Relaxed structures from a DFT study of gaseous TiCl(NH3); name: amminechlorotitanium

They can include metastable forms and fragments. An ion may have rearranged or come apart. Learned potentials proposed many of the starting structures.

The neutral form of TiCl(NH3) (1 Cl, 3 H, 1 N and 1 Ti atoms, quartet), relaxed in ωB97X-D3(BJ):
6
pbc="F F F"
Ti -0.08 -1.299 0.215
Cl -0.216 -3.569 0.591
N 0.057 0.942 -0.156
H -0.714 1.44 0.282
H 0.033 1.157 -1.15
H 0.92 1.329 0.218

The cation of TiCl(NH3) (1 Cl, 3 H, 1 N and 1 Ti atoms, charge +1, triplet), relaxed in ωB97X-D3(BJ):
6
pbc="F F F"
Ti 0.487 -1.313 -0.77
Cl -0.706 -2.661 0.474
N 0.128 0.734 -0.051
H -0.479 0.63 0.764
H -0.371 1.354 -0.689
H 0.941 1.257 0.273

The anion of TiCl(NH3) (1 Cl, 3 H, 1 N and 1 Ti atoms, charge -1, triplet), relaxed in ωB97X-D3(BJ):
6
pbc="F F F"
Ti -0.091 -1.266 0.031
Cl -0.258 -3.626 0.093
N 0.068 0.952 -0.024
H -0.82 1.386 0.242
H 0.312 1.275 -0.964
H 0.79 1.279 0.623
